Relaxed structures from a DFT study of interstitial Si at the C core of the basal 30° Shockley partial in SiC (P63mc)

They can include metastable forms and reference structures, such as a clean host or a free molecule. Learned potentials proposed many of the starting structures, and made any amorphous part.

The defect in the dipole's cell (C448Si449, charge +1, net moment 1 μB), relaxed in r2SCAN:
897
Lattice="19.1785 -20.1684 -0.681 18.2296 20.1684 0.7312 0 0 12.3107" pbc="T T T"
Si 20.829 -2.2 0.133
C 15.45 -0.342 0.078
Si 11.856 0.281 0.103
C 17.265 -17.958 0.19
Si 20.827 -17.333 0.192
C 20.882 -15.442 0.246
C 20.904 -5.355 0.242
Si 19.116 -4.733 0.232
C 19.064 -2.837 0.162
C 24.435 -2.8 0.183
Si 15.522 -2.231 0.199
Si 26.211 -2.137 0.194
C 15.548 -15.435 0.284
Si 19.108 -14.81 0.258
C 19.138 -12.915 0.29
C 24.496 -12.922 0.309
Si 15.583 -12.292 0.325
Si 20.922 -12.29 0.289
C 15.593 -10.407 0.326
C 20.932 -10.399 0.3
Si 17.371 -9.778 0.302
Si 22.714 -9.762 0.319
C 17.367 -7.885 0.285
C 22.709 -7.861 0.314
Si 15.591 -7.272 0.303
Si 20.923 -7.246 0.283
C 15.576 -5.386 0.278
Si 13.801 -4.775 0.326
Si 24.477 -4.696 0.276
C 13.772 -2.886 0.29
C 13.803 -12.904 0.365
C 10.255 -10.389 0.43
C 26.286 -10.401 0.377
Si 12.036 -9.78 0.38
Si 28.069 -9.766 0.442
C 12.033 -7.897 0.365
Si 10.256 -7.286 0.425
Si 26.286 -7.21 0.387
C 10.254 -5.409 0.437
C 26.283 -5.299 0.355
C 10.253 -0.497 0.433
C 28.067 -7.855 0.47
Si 8.478 -4.786 0.517
Si 29.895 -4.699 0.539
Si 10.245 -2.323 0.466
C 31.673 -5.352 0.592
C 8.486 -2.911 0.575
C 29.94 -2.802 0.6
C 3.22 -2.843 0.667
Si 4.997 -2.218 0.657
Si 31.752 -2.193 0.687
C 5.082 -0.324 0.738
C 31.878 -0.298 0.835
Si 3.324 0.314 0.768
Si 8.638 0.275 0.75
Si 35.415 0.32 0.837
Si 30.141 0.344 0.908
C 3.419 2.203 0.868
Si 7.032 2.806 0.938
C 8.823 2.143 0.995
C 30.2 2.242 1.023
Si 33.735 2.844 0.96
C 7.079 4.696 0.989
Si 5.293 5.345 0.96
Si 7.106 7.865 1.033
Si 28.478 2.972 1.14
Si 10.694 5.306 1.104
Si 32.014 5.373 1.069
C 10.687 7.216 1.111
C 12.501 4.7 1.221
C 28.488 4.828 1.162
Si 26.708 5.42 1.238
C 26.706 7.299 1.231
Si 12.47 7.858 1.19
Si 28.485 7.904 1.173
C 12.463 9.754 1.205
Si 24.925 10.401 1.23
C 24.93 12.286 1.229
Si 12.472 12.922 1.241
C 24.997 2.253 1.312
Si 12.544 2.816 1.295
C 17.863 4.724 1.347
C 23.18 4.753 1.317
Si 16.077 5.349 1.312
Si 21.402 5.372 1.336
C 16.05 7.244 1.27
C 21.382 7.264 1.303
Si 17.826 7.874 1.295
Si 23.152 7.897 1.281
C 17.817 9.763 1.286
C 23.149 9.778 1.265
Si 14.248 10.389 1.252
Si 19.595 10.398 1.289
C 14.253 12.289 1.276
C 19.602 12.291 1.299
Si 17.825 12.913 1.305
Si 23.157 12.909 1.272
C 17.851 14.803 1.338
C 23.176 14.794 1.305
Si 16.079 15.436 1.336
Si 21.408 15.432 1.339
Si 25.076 0.353 1.434
C 14.355 2.19 1.393
C 19.707 2.214 1.422
Si 17.921 2.836 1.418
Si 23.223 2.865 1.367
C 16.13 17.332 1.398
Si 17.917 17.963 1.417
C 23.345 -0.297 1.524
Si 19.817 0.32 1.534
C 17.997 19.858 1.496
C 12.8 -0.375 1.61
C 18.07 -0.324 1.578
Si 14.528 0.299 1.573
C 19.926 -17.96 1.718
Si 18.161 -17.33 1.737
C 16.408 -2.852 1.741
C 21.737 -2.823 1.695
Si 18.165 -2.212 1.69
Si 23.507 -2.181 1.687
C 18.211 -15.44 1.792
Si 16.442 -14.807 1.823
Si 21.782 -14.811 1.794
C 21.813 -12.913 1.826
Si 18.25 -12.293 1.834
Si 23.6 -12.289 1.846
C 18.26 -10.404 1.84
Si 20.04 -9.77 1.837
C 20.034 -7.874 1.824
Si 18.254 -7.258 1.818
C 18.234 -5.369 1.783
C 23.586 -5.335 1.817
Si 16.454 -4.747 1.799
Si 21.789 -4.719 1.775
C 27.208 -2.721 1.813
Si 12.874 -2.256 1.813
C 16.468 -12.914 1.855
Si 12.922 -12.278 1.915
C 12.927 -10.399 1.91
C 23.608 -10.394 1.864
Si 14.705 -9.779 1.869
Si 25.392 -9.757 1.907
C 14.701 -7.89 1.851
C 25.389 -7.846 1.915
Si 12.923 -7.281 1.89
Si 23.6 -7.23 1.858
C 12.913 -5.4 1.878
Si 27.193 -4.654 1.9
Si 9.362 -9.774 1.978
C 9.362 -7.894 1.968
Si 7.588 -7.274 2.031
Si 28.966 -7.223 2.028
C 28.976 -5.318 2.047
Si 11.139 -4.784 1.964
C 11.126 -2.893 1.989
C 7.598 -5.394 2.061
Si 5.833 -4.749 2.113
Si 7.635 -2.239 2.14
Si 29.052 -2.16 2.141
Si 32.58 -4.724 2.156
C 5.864 -2.857 2.176
C 32.631 -2.827 2.225
Si 2.344 -2.208 2.217
C 7.711 -0.349 2.245
Si 34.429 -2.202 2.265
C 2.422 -0.312 2.291
Si 0.664 0.319 2.314
Si 5.968 0.302 2.295
Si 27.636 0.551 2.345
C 34.517 -0.307 2.364
Si 32.759 0.328 2.4
C 6.097 2.19 2.439
Si 4.324 2.831 2.426
C 29.273 -0.293 2.453
C 32.842 2.219 2.494
C 4.381 4.721 2.482
Si 9.775 2.749 2.59
Si 31.089 2.86 2.565
C 9.786 4.66 2.609
C 31.122 4.751 2.614
Si 7.991 5.321 2.55
C 8.002 7.229 2.577
Si 9.787 7.856 2.641
C 27.619 2.37 2.703
Si 29.367 5.418 2.693
C 13.372 7.233 2.743
C 29.374 7.297 2.704
C 9.785 9.758 2.67
Si 11.568 10.393 2.736
C 11.627 2.165 2.793
Si 25.851 2.918 2.822
C 25.825 4.792 2.795
Si 13.392 5.336 2.774
Si 24.052 5.397 2.841
C 18.719 7.253 2.841
C 24.041 7.283 2.818
Si 15.152 7.865 2.798
Si 20.492 7.883 2.84
Si 25.815 7.903 2.776
C 15.143 9.757 2.798
C 20.484 9.77 2.826
C 25.814 9.779 2.76
Si 16.924 10.392 2.822
Si 22.26 10.402 2.808
C 11.569 12.299 2.765
C 16.931 12.289 2.839
C 22.267 12.292 2.813
Si 15.151 12.913 2.826
Si 20.493 12.914 2.839
C 22.356 2.23 2.926
Si 15.235 2.824 2.934
Si 20.577 2.847 2.947
C 15.185 4.712 2.851
C 20.525 4.735 2.887
Si 18.744 5.359 2.88
C 15.177 14.805 2.859
C 20.516 14.801 2.871
Si 18.746 15.435 2.887
C 18.793 17.329 2.945
C 26.055 -0.247 2.987
Si 11.858 0.282 3.011
Si 22.451 0.335 3.044
C 17.034 2.203 2.967
C 15.409 -0.334 3.143
C 20.705 -0.313 3.092
Si 17.157 0.309 3.093
C 19.06 -2.837 3.241
Si 20.824 -2.2 3.213
C 17.265 -17.958 3.267
Si 20.825 -17.33 3.27
C 20.88 -15.44 3.324
Si 19.107 -14.809 3.336
C 20.902 -5.356 3.321
Si 19.114 -4.733 3.31
C 13.765 -2.881 3.349
C 24.452 -2.787 3.26
Si 15.509 -2.224 3.267
Si 26.239 -2.117 3.278
C 15.549 -15.435 3.361
C 13.804 -12.904 3.443
C 19.137 -12.914 3.368
C 24.492 -12.917 3.386
Si 15.584 -12.291 3.402
Si 20.921 -12.289 3.367
Si 26.281 -12.299 3.429
C 15.593 -10.406 3.402
C 20.931 -10.398 3.378
Si 17.371 -9.777 3.38
Si 22.713 -9.762 3.398
C 12.034 -7.894 3.44
C 17.367 -7.884 3.362
C 22.708 -7.862 3.392
Si 15.59 -7.27 3.379
Si 20.922 -7.246 3.361
C 15.574 -5.385 3.352
C 26.285 -5.299 3.431
Si 13.8 -4.768 3.39
Si 24.483 -4.689 3.353
C 10.255 -10.387 3.508
C 26.285 -10.399 3.455
Si 12.036 -9.778 3.455
Si 28.069 -9.766 3.52
C 28.067 -7.855 3.548
Si 10.253 -7.291 3.493
Si 26.286 -7.21 3.464
C 10.25 -5.418 3.502
Si 10.264 -2.238 3.548
Si 8.487 -4.77 3.59
Si 29.894 -4.701 3.622
C 31.672 -5.352 3.671
C 8.502 -2.875 3.652
C 3.213 -2.844 3.742
C 29.936 -2.804 3.691
Si 4.984 -2.215 3.727
C 10.309 -0.354 3.726
Si 31.747 -2.188 3.772
C 5.058 -0.321 3.81
Si 3.31 0.317 3.844
Si 8.607 0.294 3.796
C 31.859 -0.294 3.931
Si 35.419 0.32 3.913
C 3.415 2.206 3.947
Si 30.101 0.352 4.003
Si 7.011 2.819 4.007
Si 33.735 2.845 4.037
Si 5.285 5.352 4.036
C 8.787 2.168 4.056
C 30.203 2.24 4.108
C 7.067 4.708 4.065
Si 32.015 5.373 4.146
Si 28.473 2.928 4.227
C 28.484 4.804 4.243
Si 10.684 5.31 4.179
C 10.683 7.218 4.188
Si 12.506 2.808 4.347
C 12.486 4.693 4.295
Si 26.71 5.415 4.316
C 16.048 7.24 4.349
C 26.707 7.296 4.308
Si 12.469 7.852 4.269
Si 28.485 7.906 4.251
C 12.463 9.751 4.284
C 23.148 9.777 4.342
Si 14.247 10.387 4.331
Si 24.924 10.399 4.305
C 24.927 12.282 4.303
Si 12.472 12.922 4.32
Si 23.155 12.909 4.348
C 24.997 2.262 4.387
Si 23.224 2.866 4.443
C 17.86 4.721 4.426
C 23.18 4.754 4.395
Si 16.072 5.344 4.391
Si 21.403 5.373 4.413
C 21.382 7.264 4.381
Si 17.825 7.873 4.373
Si 23.152 7.896 4.358
C 17.816 9.762 4.364
Si 19.594 10.397 4.367
C 14.252 12.288 4.354
C 19.602 12.291 4.376
Si 17.825 12.913 4.383
C 17.852 14.803 4.416
C 23.171 14.793 4.379
Si 16.079 15.436 4.414
Si 21.404 15.431 4.415
Si 25.115 0.37 4.495
C 14.326 2.19 4.473
C 19.701 2.213 4.5
Si 17.913 2.833 4.496
C 16.131 17.332 4.475
Si 17.919 17.963 4.494
C 12.792 -0.383 4.633
C 23.365 -0.289 4.584
Si 19.802 0.318 4.612
C 18 19.858 4.572
C 18.046 -0.325 4.655
Si 14.487 0.299 4.659
C 19.925 -17.959 4.796
Si 18.16 -17.33 4.815
C 16.399 -2.852 4.813
C 21.739 -2.821 4.77
Si 18.158 -2.213 4.765
Si 23.511 -2.174 4.76
C 18.21 -15.44 4.87
Si 16.442 -14.807 4.901
Si 21.781 -14.809 4.873
C 16.468 -12.913 4.933
C 21.812 -12.913 4.904
Si 18.249 -12.292 4.912
Si 23.6 -12.289 4.925
C 18.26 -10.404 4.918
C 23.608 -10.394 4.943
Si 14.707 -9.78 4.946
Si 20.039 -9.77 4.915
C 14.705 -7.893 4.928
C 20.033 -7.874 4.902
Si 18.252 -7.258 4.895
Si 23.6 -7.23 4.934
C 18.231 -5.369 4.86
C 23.586 -5.335 4.892
Si 16.451 -4.746 4.873
Si 21.79 -4.718 4.851
C 27.199 -2.731 4.894
Si 12.872 -2.245 4.872
Si 12.922 -12.276 4.992
C 12.928 -10.396 4.987
Si 25.392 -9.757 4.986
C 9.364 -7.887 5.047
C 25.389 -7.846 4.993
Si 12.93 -7.287 4.965
C 12.924 -5.409 4.95
Si 11.152 -4.823 5.01
Si 27.19 -4.658 4.978
C 11.148 -2.964 5.007
Si 9.364 -9.772 5.056
Si 7.585 -7.279 5.101
Si 28.965 -7.226 5.106
C 7.59 -5.402 5.123
C 28.974 -5.322 5.126
Si 5.824 -4.752 5.186
Si 32.582 -4.725 5.233
C 5.844 -2.861 5.245
Si 7.598 -2.235 5.199
Si 29.023 -2.148 5.22
C 32.636 -2.83 5.301
Si 2.345 -2.207 5.296
Si 34.432 -2.203 5.341
C 7.663 -0.342 5.299
C 2.421 -0.312 5.374
C 34.526 -0.308 5.439
Si 0.663 0.319 5.394
Si 5.94 0.308 5.363
Si 11.254 0.268 5.372
C 29.161 -0.263 5.514
Si 32.772 0.33 5.469
C 6.094 2.194 5.519
Si 4.321 2.835 5.506
C 32.846 2.22 5.572
Si 9.719 2.785 5.649
Si 31.094 2.863 5.639
C 4.38 4.724 5.561
Si 7.978 5.331 5.626
C 9.763 4.677 5.685
C 31.124 4.752 5.69
C 7.997 7.234 5.655
Si 9.786 7.851 5.72
C 9.784 9.755 5.749
C 11.503 2.114 5.793
C 27.59 2.374 5.776
Si 29.369 5.421 5.762
C 13.367 7.217 5.823
C 29.375 7.299 5.778
C 25.815 9.782 5.837
Si 11.567 10.391 5.814
C 11.569 12.298 5.843
Si 25.837 2.929 5.896
C 15.179 4.7 5.929
C 25.82 4.799 5.875
Si 13.381 5.31 5.851
Si 24.05 5.401 5.918
C 18.719 7.252 5.918
C 24.04 7.286 5.895
Si 15.148 7.858 5.875
Si 20.492 7.883 5.918
Si 25.816 7.904 5.853
C 15.14 9.752 5.875
C 20.484 9.769 5.904
Si 16.922 10.39 5.9
Si 22.26 10.402 5.886
C 16.93 12.287 5.916
C 22.267 12.292 5.891
Si 15.151 12.912 5.903
Si 20.493 12.914 5.917
C 15.178 14.804 5.937
C 20.516 14.802 5.949
C 25.949 -0.285 6.043
C 17.024 2.198 6.043
C 22.359 2.229 6.003
Si 15.222 2.81 6.006
Si 20.578 2.846 6.023
C 20.526 4.734 5.963
Si 18.744 5.358 5.956
Si 18.746 15.435 5.965
C 18.793 17.33 6.024
Si 22.46 0.335 6.111
Si 27.59 0.555 6.139
C 15.378 -0.347 6.225
C 20.709 -0.314 6.163
Si 17.137 0.305 6.176
C 17.265 -17.958 6.346
Si 20.826 -17.331 6.349
C 19.059 -2.838 6.316
C 24.435 -2.8 6.338
Si 15.513 -2.229 6.342
Si 20.825 -2.201 6.288
Si 26.211 -2.137 6.349
C 15.548 -15.435 6.44
C 20.881 -15.441 6.402
Si 19.107 -14.81 6.414
C 19.138 -12.915 6.445
Si 20.922 -12.29 6.445
C 17.365 -7.883 6.441
Si 20.922 -7.246 6.438
C 15.57 -5.382 6.43
C 20.902 -5.355 6.397
Si 19.114 -4.733 6.386
Si 24.477 -4.696 6.431
C 13.757 -2.868 6.429
C 13.803 -12.903 6.52
C 24.494 -12.922 6.465
Si 15.583 -12.291 6.48
Si 26.283 -12.302 6.509
C 15.592 -10.405 6.481
C 20.932 -10.399 6.456
C 26.285 -10.401 6.534
Si 12.036 -9.776 6.534
Si 17.371 -9.777 6.458
Si 22.713 -9.762 6.476
C 12.034 -7.888 6.517
C 22.708 -7.861 6.47
Si 15.588 -7.269 6.456
Si 26.286 -7.211 6.543
C 26.283 -5.3 6.51
Si 13.797 -4.769 6.466
Si 10.158 -2.443 6.453
C 10.141 -0.578 6.521
C 10.256 -10.387 6.586
Si 28.069 -9.767 6.599
C 28.067 -7.856 6.626
Si 10.254 -7.286 6.576
C 10.249 -5.395 6.582
C 31.673 -5.353 6.748
Si 8.451 -4.812 6.663
Si 29.896 -4.7 6.695
C 8.433 -2.943 6.713
C 3.217 -2.844 6.823
C 29.94 -2.802 6.756
Si 4.99 -2.217 6.81
Si 31.753 -2.193 6.843
C 5.066 -0.323 6.898
Si 3.315 0.315 6.928
Si 8.54 0.261 6.858
C 31.878 -0.298 6.99
Si 35.417 0.32 6.993
C 3.417 2.205 7.027
Si 30.141 0.344 7.064
C 8.814 2.126 7.14
Si 7.021 2.804 7.094
Si 33.735 2.844 7.116
C 7.075 4.695 7.145
Si 5.289 5.346 7.116
C 30.2 2.243 7.179
Si 32.014 5.373 7.224
Si 28.478 2.972 7.295
C 28.488 4.829 7.317
Si 10.686 5.289 7.255
C 10.686 7.204 7.266
Si 12.467 7.848 7.343
Si 28.486 7.905 7.328
Si 12.488 2.689 7.418
C 12.472 4.621 7.358
Si 26.708 5.421 7.394
C 16.049 7.236 7.424
C 26.707 7.3 7.386
Si 17.825 7.872 7.449
Si 23.152 7.897 7.436
C 12.462 9.748 7.36
C 17.815 9.761 7.441
C 23.148 9.778 7.42
Si 14.246 10.385 7.407
Si 19.594 10.397 7.444
Si 24.925 10.4 7.384
C 14.252 12.286 7.431
C 24.929 12.285 7.382
Si 12.472 12.921 7.397
Si 23.156 12.908 7.427
C 14.315 2.147 7.542
C 24.998 2.253 7.467
Si 23.223 2.865 7.522
C 17.86 4.719 7.501
C 23.181 4.753 7.473
Si 16.072 5.34 7.462
Si 21.403 5.372 7.491
C 21.383 7.264 7.459
C 19.602 12.291 7.454
Si 17.825 12.912 7.461
C 17.851 14.802 7.494
C 23.173 14.793 7.459
Si 16.079 15.436 7.492
Si 21.406 15.431 7.494
Si 25.076 0.353 7.589
C 19.701 2.212 7.575
Si 17.913 2.831 7.569
C 16.13 17.332 7.554
Si 17.918 17.963 7.573
C 18.052 -0.328 7.724
C 23.345 -0.298 7.677
Si 14.45 0.266 7.735
Si 19.806 0.317 7.684
C 17.999 19.858 7.654
C 21.736 -2.824 7.848
Si 18.158 -2.216 7.842
Si 23.506 -2.182 7.842
C 19.927 -17.96 7.875
Si 18.161 -17.33 7.893
C 18.211 -15.441 7.947
C 18.231 -5.37 7.938
Si 21.788 -4.72 7.929
C 16.397 -2.855 7.894
Si 16.442 -14.807 7.978
Si 21.783 -14.812 7.951
C 16.468 -12.914 8.01
C 21.814 -12.915 7.982
Si 18.25 -12.293 7.989
Si 23.601 -12.292 8.003
C 18.26 -10.405 7.995
C 23.608 -10.396 8.021
Si 14.704 -9.778 8.024
Si 20.04 -9.77 7.992
C 14.699 -7.885 8.006
C 20.034 -7.874 7.979
Si 12.922 -7.278 8.045
Si 18.253 -7.259 7.973
Si 23.6 -7.23 8.013
C 12.911 -5.382 8.035
C 23.585 -5.335 7.972
Si 16.45 -4.75 7.953
C 27.208 -2.721 7.968
Si 12.976 -2.339 8.032
Si 11.031 -0.829 7.961
Si 12.922 -12.277 8.07
C 12.927 -10.396 8.064
Si 9.364 -9.772 8.133
Si 25.392 -9.758 8.064
C 9.365 -7.887 8.124
C 25.389 -7.847 8.071
Si 11.136 -4.795 8.104
Si 27.193 -4.654 8.055
C 11.115 -2.84 8.097
C 12.776 -0.476 8.074
Si 7.585 -7.282 8.187
Si 28.966 -7.224 8.183
C 7.591 -5.406 8.218
C 28.976 -5.319 8.202
Si 5.826 -4.754 8.269
Si 32.58 -4.724 8.311
C 5.859 -2.862 8.33
Si 7.622 -2.249 8.297
Si 29.052 -2.16 8.296
C 32.631 -2.827 8.38
Si 2.347 -2.208 8.376
Si 34.429 -2.203 8.42
C 7.701 -0.359 8.402
C 2.425 -0.313 8.455
C 34.517 -0.307 8.52
Si 0.666 0.318 8.473
Si 5.963 0.297 8.455
Si 27.636 0.55 8.5
C 29.274 -0.294 8.608
Si 32.759 0.328 8.556
C 6.103 2.183 8.601
C 32.842 2.219 8.65
Si 4.327 2.829 8.585
C 4.384 4.718 8.64
Si 31.089 2.861 8.72
Si 7.994 5.31 8.706
C 8.004 7.221 8.732
Si 9.782 2.728 8.762
C 9.79 4.641 8.767
C 31.122 4.751 8.769
Si 29.368 5.418 8.849
Si 9.789 7.849 8.796
C 9.785 9.753 8.825
C 27.619 2.37 8.858
Si 13.382 5.302 8.911
C 13.366 7.21 8.889
C 29.374 7.298 8.859
Si 15.148 7.856 8.948
Si 25.816 7.905 8.931
C 25.815 9.782 8.915
Si 11.567 10.39 8.89
C 11.569 12.297 8.92
C 11.643 2.142 9.029
Si 25.851 2.918 8.977
C 15.18 4.694 8.997
C 20.525 4.734 9.04
C 25.826 4.793 8.951
Si 18.744 5.358 9.032
Si 24.053 5.398 8.996
C 18.719 7.251 8.995
C 24.042 7.284 8.973
Si 20.492 7.883 8.995
C 15.14 9.75 8.952
C 20.484 9.769 8.981
Si 16.922 10.389 8.977
Si 22.26 10.402 8.964
C 16.93 12.287 8.994
C 22.268 12.292 8.969
Si 15.151 12.912 8.981
Si 20.493 12.914 8.995
C 15.177 14.805 9.014
C 20.517 14.801 9.028
Si 18.747 15.435 9.043
C 26.055 -0.247 9.142
C 17.029 2.196 9.116
C 22.356 2.229 9.079
Si 15.226 2.806 9.076
Si 20.577 2.846 9.099
C 18.795 17.329 9.102
C 20.704 -0.314 9.24
Si 17.154 0.302 9.244
Si 22.45 0.335 9.196
C 15.404 -0.347 9.296
C 17.265 -17.958 9.423
Si 20.828 -17.333 9.427
C 19.059 -2.839 9.393
C 24.451 -2.787 9.414
Si 15.524 -2.235 9.438
Si 20.824 -2.201 9.366
Si 26.239 -2.117 9.433
C 15.549 -15.435 9.517
C 20.882 -15.443 9.48
Si 19.108 -14.811 9.491
C 19.138 -12.915 9.523
C 24.498 -12.925 9.542
Si 20.922 -12.291 9.522
C 20.932 -10.4 9.534
Si 17.372 -9.779 9.535
C 17.369 -7.888 9.518
C 22.708 -7.863 9.548
Si 15.593 -7.277 9.537
Si 20.922 -7.247 9.516
C 15.58 -5.396 9.511
C 20.902 -5.356 9.476
Si 19.114 -4.734 9.464
Si 24.483 -4.69 9.508
C 13.804 -12.904 9.597
Si 15.583 -12.291 9.557
C 15.593 -10.405 9.557
C 26.286 -10.403 9.611
Si 12.036 -9.777 9.611
Si 22.713 -9.763 9.553
C 12.035 -7.89 9.595
Si 26.286 -7.211 9.619
C 26.285 -5.3 9.586
Si 13.807 -4.8 9.576
C 13.784 -2.929 9.563
C 10.319 -0.498 9.595
Si 11.972 0.357 9.608
C 10.256 -10.386 9.663
Si 28.069 -9.768 9.675
C 28.067 -7.856 9.703
Si 10.258 -7.283 9.65
C 10.258 -5.391 9.659
Si 8.474 -4.79 9.75
C 31.672 -5.353 9.826
Si 29.894 -4.701 9.777
C 8.481 -2.906 9.81
C 29.936 -2.804 9.846
Si 10.228 -2.346 9.785
C 3.22 -2.844 9.901
Si 4.995 -2.219 9.891
Si 31.747 -2.188 9.927
Si 8.657 0.254 9.947
C 5.078 -0.326 9.981
Si 3.322 0.314 10.007
C 31.858 -0.294 10.087
Si 35.419 0.32 10.069
C 3.421 2.203 10.105
Si 30.101 0.352 10.159
C 8.833 2.122 10.229
Si 7.037 2.795 10.171
Si 33.735 2.845 10.192
C 7.083 4.688 10.223
Si 5.295 5.341 10.193
C 30.202 2.24 10.263
Si 10.692 5.3 10.338
Si 32.015 5.373 10.301
C 10.685 7.21 10.344
Si 7.108 7.862 10.266
Si 28.473 2.928 10.382
C 28.484 4.804 10.398
Si 12.47 7.847 10.418
Si 28.485 7.907 10.406
C 12.463 9.747 10.435
C 24.997 2.262 10.541
C 12.501 4.703 10.464
C 23.18 4.755 10.549
Si 16.072 5.342 10.538
Si 26.71 5.416 10.472
C 16.047 7.238 10.499
C 21.382 7.264 10.536
C 26.707 7.297 10.464
Si 17.825 7.872 10.526
Si 23.152 7.896 10.513
C 17.816 9.761 10.518
C 23.148 9.777 10.498
Si 14.247 10.386 10.484
Si 19.594 10.397 10.521
Si 24.924 10.399 10.463
C 14.252 12.287 10.509
C 19.602 12.291 10.532
C 24.928 12.282 10.463
Si 12.472 12.921 10.474
Si 17.825 12.913 10.538
Si 23.156 12.908 10.506
C 23.174 14.793 10.539
Si 25.115 0.37 10.649
C 14.358 2.185 10.636
Si 12.553 2.836 10.559
Si 17.917 2.832 10.645
Si 23.224 2.866 10.597
C 17.861 4.72 10.576
Si 21.403 5.372 10.567
C 17.852 14.802 10.571
Si 16.08 15.436 10.569
Si 21.406 15.431 10.572
C 16.131 17.331 10.631
C 23.365 -0.289 10.738
C 19.705 2.213 10.652
Si 17.919 17.963 10.65
C 18 19.858 10.729
C 18.061 -0.326 10.803
Si 14.562 0.293 10.847
Si 19.811 0.319 10.762
C 21.739 -2.821 10.923
Si 18.166 -2.214 10.922
Si 23.511 -2.174 10.914
C 19.926 -17.961 10.952
Si 18.161 -17.331 10.971
C 18.211 -15.441 11.025
Si 21.785 -14.813 11.028
C 18.234 -5.371 11.016
C 23.587 -5.335 11.046
Si 16.455 -4.751 11.034
Si 21.79 -4.718 11.006
C 16.411 -2.856 10.977
C 27.199 -2.731 11.049
C 12.857 -0.376 11.02
Si 16.442 -14.808 11.056
C 16.468 -12.914 11.088
C 21.815 -12.915 11.059
Si 12.922 -12.277 11.147
Si 18.25 -12.293 11.067
Si 23.602 -12.292 11.079
C 12.927 -10.397 11.142
C 18.26 -10.405 11.073
C 23.609 -10.396 11.098
Si 14.707 -9.782 11.103
Si 20.04 -9.771 11.07
Si 25.393 -9.758 11.14
C 14.705 -7.895 11.085
C 20.034 -7.875 11.057
C 25.389 -7.847 11.148
Si 12.927 -7.294 11.129
Si 18.254 -7.26 11.051
Si 23.6 -7.23 11.089
C 12.921 -5.421 11.121
Si 27.19 -4.658 11.133
Si 12.889 -2.269 11.084
Si 9.365 -9.77 11.211
C 9.367 -7.884 11.2
Si 11.152 -4.815 11.202
C 11.152 -2.947 11.23
Si 7.588 -7.277 11.263
Si 28.965 -7.226 11.26
C 7.597 -5.4 11.291
C 28.974 -5.323 11.28
Si 5.832 -4.751 11.347
Si 32.582 -4.725 11.388
C 5.862 -2.86 11.409
Si 7.63 -2.246 11.386
Si 29.023 -2.148 11.375
C 32.636 -2.83 11.456
Si 2.348 -2.208 11.453
Si 34.431 -2.203 11.496
C 7.744 -0.357 11.47
C 2.425 -0.313 11.53
Si 5.988 0.298 11.529
C 34.525 -0.308 11.594
Si 0.665 0.318 11.55
Si 32.771 0.329 11.624
C 29.161 -0.263 11.669
C 6.112 2.183 11.677
C 32.845 2.22 11.727
Si 4.332 2.827 11.662
C 4.387 4.717 11.717
Si 9.787 2.738 11.836
Si 31.093 2.863 11.794
C 9.791 4.65 11.845
C 31.124 4.752 11.846
Si 7.996 5.314 11.784
C 8.005 7.223 11.81
C 27.589 2.374 11.931
Si 29.369 5.421 11.918
C 29.375 7.298 11.933
Si 9.789 7.853 11.874
C 9.785 9.756 11.903
C 25.82 4.799 12.03
Si 13.399 5.343 12.01
C 13.374 7.236 11.976
Si 15.154 7.866 12.028
Si 25.816 7.905 12.009
C 15.143 9.757 12.03
C 25.816 9.783 11.993
Si 11.568 10.391 11.967
Si 22.26 10.402 12.042
C 11.569 12.297 11.997
C 22.267 12.292 12.047
C 11.633 2.155 12.067
Si 25.836 2.929 12.052
C 15.19 4.713 12.083
C 20.526 4.735 12.118
Si 18.743 5.358 12.11
Si 24.049 5.401 12.073
C 18.718 7.252 12.072
C 24.04 7.286 12.051
Si 20.491 7.883 12.072
C 20.484 9.769 12.059
Si 16.925 10.392 12.055
C 16.931 12.288 12.072
Si 15.152 12.913 12.058
Si 20.493 12.914 12.072
C 15.178 14.804 12.091
C 20.517 14.802 12.105
Si 18.747 15.435 12.121
C 25.948 -0.284 12.198
C 17.045 2.203 12.199
C 22.359 2.23 12.157
Si 15.251 2.827 12.168
Si 20.579 2.846 12.177
C 18.795 17.33 12.179
C 20.713 -0.312 12.318
Si 17.183 0.309 12.333
Si 22.463 0.336 12.266
Si 27.59 0.555 12.294
